Relaxed structures: ZrS2Br2

Biaxial strain was applied to ZrS2Br2 in the (001) plane. Positive strain is tensile. Indices refer to the conventional cell of the ordered crystal (C2/m). The atoms and the rest of the lattice relaxed, so that the only stress is the imposed one.

ZrS2Br2 (C2/m), relaxed in BEEF-vdW (VASP):
{"group": "C2/m", "cell": {"a": 6.912, "b": 12.199, "c": 7.387, "beta": 111.74}, "sites": [["Br", "8j", 0.2288, 0.2074, 0.766], ["S", "4i", 0.1363, 0, 0.2917], ["S", "4i", 0.195, 0.5, 0.8872], ["Zr", "4g", 0, 0.1407, 0]]}

ZrS2Br2 (C2/m), relaxed in r2SCAN+D3(BJ)-ATM (our DFT code):
{"group": "C2/m", "cell": {"a": 6.744, "b": 12.099, "c": 6.991, "beta": 110.86}, "sites": [["Br", "8j", 0.2324, 0.2071, 0.7564], ["S", "4i", 0.1351, 0, 0.3048], ["S", "4i", 0.189, 0.5, 0.8827], ["Zr", "4g", 0, 0.1407, 0]]}

ZrS2Br2 (C2/m), relaxed in LDA (SIESTA):
{"group": "C2/m", "cell": {"a": 6.546, "b": 11.877, "c": 6.674, "beta": 109.82}, "sites": [["Br", "8j", 0.2384, 0.2053, 0.7491], ["S", "4i", 0.1316, 0, 0.3161], ["S", "4i", 0.1825, 0.5, 0.8821], ["Zr", "4g", 0, 0.1406, 0]]}

ZrS2Br2 (C2/m), -1% biaxial strain in the (001) plane, relaxed in HSE06+D3 (VASP):
{"group": "C2/m", "cell": {"a": 6.685, "b": 11.932, "c": 7.195, "beta": 110.96}, "sites": [["Br", "8j", 0.2284, 0.207, 0.7615], ["S", "4i", 0.1391, 0, 0.2948], ["S", "4i", 0.1881, 0.5, 0.8879], ["Zr", "4g", 0, 0.1411, 0]]}

ZrS2Br2 (C2/m), -1% biaxial strain in the (001) plane, relaxed in rVV10 (our DFT code):
{"group": "C2/m", "cell": {"a": 6.697, "b": 12.097, "c": 6.955, "beta": 111.28}, "sites": [["Br", "8j", 0.2336, 0.2047, 0.7502], ["S", "4i", 0.1421, 0, 0.313], ["S", "4i", 0.181, 0.5, 0.8802], ["Zr", "4g", 0, 0.1406, 0]]}

ZrS2Br2 (C2/m), -1% biaxial strain in the (001) plane, relaxed in r2SCAN+D3(BJ) (our DFT code):
{"group": "C2/m", "cell": {"a": 6.662, "b": 11.97, "c": 6.98, "beta": 110.91}, "sites": [["Br", "8j", 0.2323, 0.206, 0.7543], ["S", "4i", 0.1392, 0, 0.3065], ["S", "4i", 0.1844, 0.5, 0.8826], ["Zr", "4g", 0, 0.141, 0]]}

ZrS2Br2 (C2/m), -1% biaxial strain in the (001) plane, relaxed in BEEF-vdW (VASP):
{"group": "C2/m", "cell": {"a": 6.844, "b": 12.077, "c": 7.436, "beta": 111.96}, "sites": [["Br", "8j", 0.2274, 0.2065, 0.7654], ["S", "4i", 0.1411, 0, 0.2912], ["S", "4i", 0.191, 0.5, 0.8881], ["Zr", "4g", 0, 0.141, 0]]}

ZrS2Br2 (C2/m), -1% biaxial strain in the (001) plane, relaxed in r2SCAN+D3(BJ)-ATM (our DFT code):
{"group": "C2/m", "cell": {"a": 6.676, "b": 11.978, "c": 7.024, "beta": 110.79}, "sites": [["Br", "8j", 0.2323, 0.2062, 0.7557], ["S", "4i", 0.1382, 0, 0.3042], ["S", "4i", 0.1855, 0.5, 0.8837], ["Zr", "4g", 0, 0.1411, 0]]}

ZrS2Br2 (C2/m), -1% biaxial strain in the (001) plane, relaxed in LDA (SIESTA):
{"group": "C2/m", "cell": {"a": 6.481, "b": 11.758, "c": 6.705, "beta": 109.47}, "sites": [["Br", "8j", 0.2395, 0.2045, 0.7484], ["S", "4i", 0.1333, 0, 0.3149], ["S", "4i", 0.1795, 0.5, 0.8837], ["Zr", "4g", 0, 0.1409, 0]]}

ZrS2Br2 (C2/m), +1% biaxial strain in the (001) plane, relaxed in HSE06+D3 (VASP):
{"group": "C2/m", "cell": {"a": 6.82, "b": 12.173, "c": 7.114, "beta": 110.84}, "sites": [["Br", "8j", 0.2295, 0.2088, 0.7627], ["S", "4i", 0.1322, 0, 0.2962], ["S", "4i", 0.1957, 0.5, 0.8864], ["Zr", "4g", 0, 0.1403, 0]]}

ZrS2Br2 (C2/m), +1% biaxial strain in the (001) plane, relaxed in rVV10 (our DFT code):
{"group": "C2/m", "cell": {"a": 6.832, "b": 12.342, "c": 6.883, "beta": 111.52}, "sites": [["Br", "8j", 0.2336, 0.2063, 0.7517], ["S", "4i", 0.1359, 0, 0.3146], ["S", "4i", 0.1874, 0.5, 0.8773], ["Zr", "4g", 0, 0.1399, 0]]}

ZrS2Br2 (C2/m), +1% biaxial strain in the (001) plane, relaxed in r2SCAN+D3(BJ) (our DFT code):
{"group": "C2/m", "cell": {"a": 6.796, "b": 12.212, "c": 6.922, "beta": 111.16}, "sites": [["Br", "8j", 0.232, 0.2077, 0.7558], ["S", "4i", 0.1338, 0, 0.3076], ["S", "4i", 0.191, 0.5, 0.8806], ["Zr", "4g", 0, 0.1403, 0]]}

ZrS2Br2 (C2/m), +1% biaxial strain in the (001) plane, relaxed in BEEF-vdW (VASP):
{"group": "C2/m", "cell": {"a": 6.98, "b": 12.321, "c": 7.357, "beta": 111.79}, "sites": [["Br", "8j", 0.229, 0.2083, 0.7666], ["S", "4i", 0.1338, 0, 0.2921], ["S", "4i", 0.1984, 0.5, 0.8868], ["Zr", "4g", 0, 0.1403, 0]]}

ZrS2Br2 (C2/m), +1% biaxial strain in the (001) plane, relaxed in r2SCAN+D3(BJ)-ATM (our DFT code):
{"group": "C2/m", "cell": {"a": 6.811, "b": 12.22, "c": 6.963, "beta": 111.03}, "sites": [["Br", "8j", 0.232, 0.2079, 0.7571], ["S", "4i", 0.1328, 0, 0.3054], ["S", "4i", 0.1922, 0.5, 0.8818], ["Zr", "4g", 0, 0.1404, 0]]}

ZrS2Br2 (C2/m), +1% biaxial strain in the (001) plane, relaxed in LDA (SIESTA):
{"group": "C2/m", "cell": {"a": 6.611, "b": 11.996, "c": 6.642, "beta": 110.06}, "sites": [["Br", "8j", 0.2376, 0.2061, 0.7498], ["S", "4i", 0.1292, 0, 0.3172], ["S", "4i", 0.1856, 0.5, 0.8806], ["Zr", "4g", 0, 0.1402, 0]]}

ZrS2Br2 (C2/m), +2% biaxial strain in the (001) plane, relaxed in HSE06+D3 (VASP):
{"group": "C2/m", "cell": {"a": 6.888, "b": 12.293, "c": 7.107, "beta": 111.23}, "sites": [["Br", "8j", 0.2282, 0.2096, 0.7636], ["S", "4i", 0.1312, 0, 0.2965], ["S", "4i", 0.1985, 0.5, 0.8857], ["Zr", "4g", 0, 0.1399, 0]]}

ZrS2Br2 (C2/m), +2% biaxial strain in the (001) plane, relaxed in rVV10 (our DFT code):
{"group": "C2/m", "cell": {"a": 6.9, "b": 12.464, "c": 6.852, "beta": 111.72}, "sites": [["Br", "8j", 0.2334, 0.207, 0.7524], ["S", "4i", 0.1334, 0, 0.3154], ["S", "4i", 0.1905, 0.5, 0.8759], ["Zr", "4g", 0, 0.1395, 0]]}

ZrS2Br2 (C2/m), +2% biaxial strain in the (001) plane, relaxed in r2SCAN+D3(BJ) (our DFT code):
{"group": "C2/m", "cell": {"a": 6.863, "b": 12.333, "c": 6.896, "beta": 111.35}, "sites": [["Br", "8j", 0.2317, 0.2084, 0.7565], ["S", "4i", 0.1315, 0, 0.3082], ["S", "4i", 0.1942, 0.5, 0.8797], ["Zr", "4g", 0, 0.14, 0]]}

ZrS2Br2 (C2/m), +2% biaxial strain in the (001) plane, relaxed in BEEF-vdW (VASP):
{"group": "C2/m", "cell": {"a": 7.049, "b": 12.443, "c": 7.326, "beta": 111.87}, "sites": [["Br", "8j", 0.2293, 0.2091, 0.7671], ["S", "4i", 0.1312, 0, 0.2926], ["S", "4i", 0.2017, 0.5, 0.8862], ["Zr", "4g", 0, 0.14, 0]]}

ZrS2Br2 (C2/m), +2% biaxial strain in the (001) plane, relaxed in r2SCAN+D3(BJ)-ATM (our DFT code):
{"group": "C2/m", "cell": {"a": 6.879, "b": 12.341, "c": 6.936, "beta": 111.2}, "sites": [["Br", "8j", 0.2317, 0.2087, 0.7577], ["S", "4i", 0.1306, 0, 0.3061], ["S", "4i", 0.1954, 0.5, 0.8809], ["Zr", "4g", 0, 0.14, 0]]}

ZrS2Br2 (C2/m), +2% biaxial strain in the (001) plane, relaxed in LDA (SIESTA):
{"group": "C2/m", "cell": {"a": 6.677, "b": 12.115, "c": 6.615, "beta": 110.46}, "sites": [["Br", "8j", 0.2362, 0.2068, 0.7504], ["S", "4i", 0.1279, 0, 0.3184], ["S", "4i", 0.1885, 0.5, 0.8791], ["Zr", "4g", 0, 0.1399, 0]]}

ZrS2Br2 (C2/m), +2% biaxial strain in the (001) plane, other dimensions held, relaxed in HSE06+D3 (VASP):
{"group": "C2/m", "cell": {"a": 6.888, "b": 12.293, "c": 7.18, "beta": 111.36}, "sites": [["Br", "8j", 0.2271, 0.2097, 0.7653], ["S", "4i", 0.1323, 0, 0.2938], ["S", "4i", 0.1984, 0.5, 0.8871], ["Zr", "4g", 0, 0.14, 0]]}

ZrS2Br2 (C2/m), +2% biaxial strain in the (001) plane, other dimensions held, relaxed in rVV10 (our DFT code):
{"group": "C2/m", "cell": {"a": 6.9, "b": 12.464, "c": 6.937, "beta": 111.79}, "sites": [["Br", "8j", 0.2321, 0.2073, 0.7541], ["S", "4i", 0.1348, 0, 0.312], ["S", "4i", 0.1908, 0.5, 0.8785], ["Zr", "4g", 0, 0.1396, 0]]}

ZrS2Br2 (C2/m), +2% biaxial strain in the (001) plane, other dimensions held, relaxed in r2SCAN+D3(BJ) (our DFT code):
{"group": "C2/m", "cell": {"a": 6.864, "b": 12.333, "c": 6.966, "beta": 111.39}, "sites": [["Br", "8j", 0.2308, 0.2086, 0.7581], ["S", "4i", 0.1324, 0, 0.3054], ["S", "4i", 0.1944, 0.5, 0.8815], ["Zr", "4g", 0, 0.14, 0]]}

ZrS2Br2 (C2/m), +2% biaxial strain in the (001) plane, other dimensions held, relaxed in BEEF-vdW (VASP):
{"group": "C2/m", "cell": {"a": 7.05, "b": 12.443, "c": 7.409, "beta": 112.17}, "sites": [["Br", "8j", 0.2276, 0.2092, 0.7688], ["S", "4i", 0.1332, 0, 0.2901], ["S", "4i", 0.2013, 0.5, 0.8874], ["Zr", "4g", 0, 0.14, 0]]}

ZrS2Br2 (C2/m), +2% biaxial strain in the (001) plane, other dimensions held, relaxed in r2SCAN+D3(BJ)-ATM (our DFT code):
{"group": "C2/m", "cell": {"a": 6.879, "b": 12.341, "c": 7.01, "beta": 111.31}, "sites": [["Br", "8j", 0.2307, 0.2089, 0.7594], ["S", "4i", 0.1317, 0, 0.3032], ["S", "4i", 0.1954, 0.5, 0.8827], ["Zr", "4g", 0, 0.1401, 0]]}

ZrS2Br2 (C2/m), +2% biaxial strain in the (001) plane, other dimensions held, relaxed in LDA (SIESTA):
{"group": "C2/m", "cell": {"a": 6.677, "b": 12.115, "c": 6.689, "beta": 110.16}, "sites": [["Br", "8j", 0.2363, 0.2072, 0.7523], ["S", "4i", 0.1272, 0, 0.3144], ["S", "4i", 0.1895, 0.5, 0.8818], ["Zr", "4g", 0, 0.14, 0]]}
